Relaxed surfaces of SrPd3Bi2 (C2/m)

Miller indices refer to the conventional cell with roughly a = 17.6 Å, b = 4.5 Å, c = 10.8 Å, beta = 106.3°. A slab's termination, or an adsorbate's site, needn't be the most stable one. Unless it was free, the lattice is the bulk crystal's, which may come from another functional.

A (100) slab (12 Bi, 18 Pd and 6 Sr atoms), relaxed in r2SCAN with the first 12 atoms held:
36
Lattice="4.5078 0 0 0 10.9035 0 0 0 30.9712" pbc="T T F"
Pd 2.254 5.243 13.533
Bi 2.254 2.493 13.578
Sr 2.254 9.284 14.313
Pd 0 1.062 14.378
Bi 0 6.621 14.399
Pd 0 3.842 14.75
Pd 2.254 6.129 16.221
Bi 0 10.549 16.69
Sr 2.254 2.305 17.012
Pd 0 7.757 17.012
Bi 0 4.965 17.333
Pd 2.254 9.386 17.802
Bi 2.254 8.131 8.053
Pd 0 4.095 8.282
Bi 2.254 2.627 8.556
Sr 0 10.851 8.624
Pd 2.254 5.454 8.762
Pd 0 7.098 9.322
Pd 2.254 9.403 10.595
Pd 2.254 1.29 11.004
Sr 0 3.85 11.2
Bi 2.254 6.684 11.177
Bi 0 10.763 11.943
Pd 0 8.06 11.97
Pd 0 0.835 19.236
Sr 2.254 6.352 19.606
Bi 0 9.009 19.577
Pd 0 3.796 20.011
Bi 2.254 2.058 20.245
Pd 2.254 10.16 20.803
Pd 2.254 4.029 22.002
Pd 0 8.506 22.242
Bi 0 5.417 22.385
Sr 0 1.163 22.597
Pd 2.254 6.859 22.713
Bi 2.254 9.478 23.48

A (100) slab (12 Bi, 18 Pd and 6 Sr atoms), relaxed in r2SCAN:
36
Lattice="4.5078 0 0 0 10.9035 0 0 0 30.8786" pbc="T T F"
Bi 0 0.073 7.603
Bi 2.254 4.198 8.266
Pd 0 2.721 8.631
Pd 2.254 9.609 8.594
Sr 0 6.967 8.666
Pd 2.254 1.343 9.036
Pd 2.254 5.645 10.701
Pd 0 4.229 10.908
Bi 2.254 8.347 10.936
Sr 0 0.105 11.131
Bi 2.254 2.821 11.407
Pd 0 6.961 11.955
Pd 2.254 9.43 13.501
Pd 2.254 1.339 13.731
Bi 2.254 6.573 13.777
Sr 0 3.892 14.061
Pd 0 7.988 14.598
Bi 0 10.788 14.572
Bi 2.254 2.421 16.307
Pd 2.254 5.221 16.281
Sr 2.254 9.317 16.818
Pd 0 0.966 17.148
Bi 0 6.636 17.101
Pd 0 3.779 17.377
Pd 2.254 6.248 18.924
Bi 0 10.388 19.472
Sr 2.254 2.2 19.748
Bi 0 4.862 19.943
Pd 2.254 8.98 19.97
Pd 0 7.564 20.177
Pd 0 0.963 21.843
Sr 2.254 6.242 22.213
Pd 2.254 10.488 22.248
Pd 0 3.6 22.285
Bi 0 9.011 22.613
Bi 2.254 2.233 23.275

A (11-3) slab (24 Bi, 36 Pd and 12 Sr atoms), relaxed in r2SCAN with the first 36 atoms held:
72
Lattice="9.1105 0 0 3.0057 16.2635 0 0 0 25.4149" pbc="T T F"
Bi 10.207 14.528 10.527
Pd 1.105 5.204 10.73
Bi 5.349 9.742 10.653
Pd 5.485 0.418 10.907
Bi 10.044 7.973 10.995
Pd 5.537 12.467 11.112
Pd 5.712 3.317 11.177
Sr 2.248 11.3 11.189
Sr 6.88 6.659 11.294
Pd 3.828 14.791 11.294
Sr 2.402 2.019 11.4
Pd 8.049 10.002 11.412
Pd 8.223 0.852 11.476
Bi 3.716 5.346 11.593
Pd 8.275 12.901 11.681
Bi 8.411 3.577 11.935
Pd 3.544 8.115 11.858
Bi 6.559 15.054 12.062
Bi 6.086 1.594 13.353
Bi 4.234 13.072 13.48
Pd 9.101 8.534 13.557
Pd 4.37 3.748 13.734
Bi 8.929 11.303 13.822
Pd 4.422 15.797 13.939
Pd 4.596 6.646 14.003
Sr 10.243 14.63 14.015
Pd 8.817 1.857 14.121
Sr 5.765 9.989 14.121
Sr 1.286 5.348 14.226
Pd 6.933 13.332 14.238
Pd 7.108 4.182 14.303
Bi 2.601 8.676 14.42
Pd 7.16 16.231 14.508
Pd 2.429 11.445 14.684
Bi 7.296 6.907 14.761
Bi 2.438 2.121 14.888
Bi 2.481 11.366 7.503
Bi 6.446 6.432 7.675
Bi 1.953 4.893 8.102
Pd 9.723 13.222 8.248
Pd 2.182 2.216 8.431
Sr 3.433 7.993 8.439
Pd 9.701 16.141 8.431
Sr 7.959 3.396 8.6
Pd 4.963 11.388 8.572
Bi 4.852 1.956 8.737
Pd 8.953 6.695 8.742
Sr 6.479 14.805 8.682
Pd 7.117 8.767 8.888
Pd 9.787 9.783 8.868
Pd 3.356 13.588 8.874
Bi 0.374 0.195 8.961
Pd 4.626 4.792 8.998
Bi 7.741 11.609 9.137
Bi 4.904 5.04 16.278
Pd 8.019 11.857 16.417
Bi 0.155 0.19 16.454
Pd 9.289 3.061 16.541
Pd 2.858 6.865 16.547
Pd 5.528 7.882 16.527
Sr 6.166 1.844 16.733
Pd 3.692 9.954 16.673
Bi 7.793 14.692 16.678
Pd 7.682 5.26 16.843
Sr 4.686 13.253 16.815
Pd 2.944 0.508 16.984
Sr 9.212 8.655 16.976
Pd 10.463 14.433 16.984
Pd 2.922 3.426 17.167
Bi 10.692 11.756 17.313
Bi 6.199 10.217 17.74
Bi 1.054 5.283 17.912

A (40-1) slab (36 Bi, 54 Pd and 18 Sr atoms), relaxed in r2SCAN with the first 38 atoms held:
108
Lattice="9.0157 0 0 2.2539 21.2819 0 0 0 28.4968" pbc="T T F"
Sr 4.508 9.991 12.066
Sr 9.016 9.991 12.066
Sr 4.508 17.467 12.387
Sr 9.016 17.467 12.387
Bi 2.254 4.991 12.732
Bi 6.762 4.991 12.732
Pd 4.508 13.812 12.872
Pd 9.016 13.812 12.872
Bi 2.254 0.248 13.36
Bi 6.762 0.248 13.36
Bi 2.254 12.3 13.425
Bi 6.762 12.3 13.425
Pd 2.254 7.678 13.523
Pd 6.762 7.678 13.523
Pd 2.254 19.898 13.52
Pd 6.762 19.898 13.52
Pd 4.508 5.907 14.077
Pd 9.016 5.907 14.077
Pd 2.254 14.987 14.248
Pd 6.762 14.987 14.248
Pd 2.254 2.786 14.42
Pd 6.762 2.786 14.42
Pd 4.508 1.014 14.974
Pd 9.016 1.014 14.974
Pd 2.254 10.076 14.977
Pd 6.762 10.076 14.977
Bi 4.508 8.445 15.137
Bi 9.016 8.445 15.137
Bi 2.254 17.674 15.072
Bi 6.762 17.674 15.072
Pd 4.508 16.163 15.625
Pd 9.016 16.163 15.625
Bi 4.508 3.701 15.765
Bi 9.016 3.701 15.765
Sr 4.508 12.507 16.109
Sr 9.016 12.507 16.109
Sr 4.508 19.983 16.431
Sr 9.016 19.983 16.431
Sr 9.015 0.289 8.098
Sr 4.511 7.03 8.333
Sr 9.013 6.84 8.364
Bi 4.544 16.328 8.519
Bi 8.976 16.327 8.52
Bi 2.4 2.524 8.743
Bi 6.614 2.524 8.744
Pd 9.015 3.751 8.762
Bi 4.518 11.573 8.865
Bi 9.017 11.559 8.869
Pd 4.507 4.113 9.142
Pd 2.269 9.974 9.231
Pd 6.759 9.957 9.21
Pd 2.252 17.236 9.647
Pd 4.478 18.9 9.601
Pd 9.044 18.903 9.599
Pd 6.761 17.311 9.733
Pd 2.117 5.105 9.864
Pd 6.897 5.105 9.867
Pd 4.503 14.048 10.065
Pd 9.023 14.045 10.062
Pd 2.209 0.361 10.479
Pd 6.806 0.362 10.48
Pd 2.255 12.311 10.606
Pd 6.766 12.302 10.59
Bi 2.287 7.753 10.718
Bi 6.73 7.755 10.719
Bi 6.761 19.98 10.677
Bi 2.254 19.843 10.842
Pd 4.509 6.104 11.265
Bi 2.254 14.993 11.328
Bi 6.763 14.986 11.314
Pd 9.016 6.317 11.38
Sr 4.506 2.435 11.732
Sr 9.017 2.531 11.654
Sr 2.252 6.161 16.843
Sr 6.763 6.257 16.765
Pd 2.254 2.375 17.116
Pd 6.761 2.589 17.231
Bi 2.253 14.981 17.169
Bi 6.76 14.988 17.183
Bi 2.254 10.132 17.655
Bi 4.54 0.937 17.778
Bi 8.982 0.94 17.778
Bi 6.763 9.994 17.819
Pd 2.253 17.664 17.891
Pd 6.757 17.673 17.907
Pd 4.463 8.33 18.016
Pd 9.061 8.331 18.018
Pd 4.501 15.929 18.435
Pd 9.02 15.926 18.432
Pd 4.372 3.588 18.63
Pd 9.153 3.587 18.633
Pd 6.762 12.664 18.763
Pd 4.479 11.072 18.898
Pd 9.045 11.074 18.895
Pd 2.256 12.739 18.85
Pd 2.238 20 19.266
Pd 6.764 20.017 19.287
Pd 6.762 4.58 19.355
Bi 4.506 18.415 19.628
Bi 9.005 18.401 19.632
Pd 2.255 4.941 19.735
Bi 4.655 6.168 19.753
Bi 8.87 6.169 19.754
Bi 4.547 13.647 19.977
Bi 8.98 13.647 19.977
Sr 2.256 1.852 20.133
Sr 6.759 1.662 20.163
Sr 2.254 8.403 20.399

A (111) slab (36 Bi, 54 Pd and 18 Sr atoms), relaxed in r2SCAN with the first 40 atoms held:
108
Lattice="11.7986 0 0 2.5389 18.0433 0 0 0 27.2039" pbc="T T F"
Sr 0 0 11.635
Pd 5.899 0 11.635
Sr 1.269 9.022 11.635
Pd 7.169 9.022 11.635
Bi 6.118 6.411 12.083
Bi 7.388 15.433 12.083
Sr 3.627 3.041 12.164
Sr 4.896 12.063 12.164
Pd 9.518 2.627 12.305
Pd 10.787 11.649 12.305
Bi 8.48 0.047 12.748
Bi 9.749 9.069 12.748
Bi 1.443 5.802 12.83
Bi 2.712 14.824 12.83
Pd 12.086 3.328 13.185
Pd 13.356 12.35 13.185
Pd 4.803 8.755 13.274
Pd 6.072 17.776 13.274
Pd 7.362 4.286 13.366
Pd 8.631 13.307 13.366
Pd 3.984 6.105 13.837
Pd 5.253 15.126 13.837
Pd 6.543 1.635 13.93
Pd 7.812 10.657 13.93
Pd 11.058 7.062 14.019
Pd 12.327 16.084 14.019
Bi 9.903 4.588 14.374
Bi 11.173 13.61 14.374
Bi 1.597 1.322 14.456
Bi 2.866 10.343 14.456
Pd 1.828 7.763 14.899
Pd 3.098 16.785 14.899
Sr 7.719 7.349 15.039
Sr 8.988 16.371 15.039
Bi 5.227 3.979 15.121
Bi 6.497 13 15.121
Pd 4.177 1.369 15.569
Sr 10.076 1.369 15.569
Pd 5.446 10.39 15.569
Sr 11.346 10.39 15.569
Bi 8.922 14.696 7.834
Bi 7.869 5.741 7.976
Sr 4.074 16.69 8.152
Sr 5.825 1.35 8.499
Sr 7.051 10.368 8.533
Pd 11.363 0.924 8.827
Bi 11.315 7.655 8.775
Bi 4.622 13.44 8.799
Bi 12.528 16.601 8.75
Bi 3.324 4.574 8.885
Pd 9.851 16.855 9.193
Pd 9.79 12.589 9.321
Pd 7.191 16.329 9.257
Pd 8.626 3.558 9.405
Pd 6.088 7.34 9.389
Pd 8.708 7.919 9.387
Pd 1.941 2.311 9.531
Pd 5.919 4.614 9.712
Pd 7.171 13.629 9.735
Pd 3.169 11.446 9.874
Pd 0.992 5.71 10.093
Pd 10.487 9.89 10.143
Bi 12.39 12.112 10.105
Pd 2.252 14.516 10.056
Pd 8.926 0.808 10.17
Bi 11.293 3.3 10.194
Bi 3.271 0.17 10.541
Bi 4.413 9.089 10.483
Pd 4.898 15.24 10.921
Pd 3.626 6.331 10.964
Sr 10.797 14.924 11.227
Bi 6.915 2.62 11.276
Sr 9.525 5.908 11.299
Bi 8.198 11.638 11.288
Sr 1.821 4.482 15.904
Bi 4.431 7.77 15.927
Bi 5.686 16.795 15.916
Sr 3.087 13.51 15.977
Pd 7.719 4.059 16.24
Pd 8.986 13.193 16.283
Bi 6.933 1.301 16.721
Bi 8.075 10.22 16.663
Bi 11.851 7.091 17.01
Pd 2.42 9.582 17.034
Pd 0.858 0.5 17.061
Pd 10.354 4.68 17.111
Pd 11.632 13.918 17.148
Bi 13.293 16.321 17.099
Pd 10.716 16.988 17.33
Pd 5.427 5.777 17.492
Pd 6.714 14.804 17.469
Pd 9.404 8.08 17.673
Pd 2.638 2.471 17.817
Pd 5.258 3.051 17.814
Pd 2.719 6.832 17.799
Pd 6.694 12.105 17.947
Pd 4.095 15.844 17.883
Pd 4.034 11.579 18.011
Bi 8.022 5.816 18.318
Bi 11.829 2.735 18.429
Pd 11.782 9.466 18.377
Bi 9.262 14.994 18.405
Bi 13.155 11.833 18.454
Sr 4.295 0.022 18.671
Sr 5.521 9.04 18.705
Sr 9.811 11.743 19.052
Bi 3.477 4.65 19.228
Bi 4.963 13.738 19.37
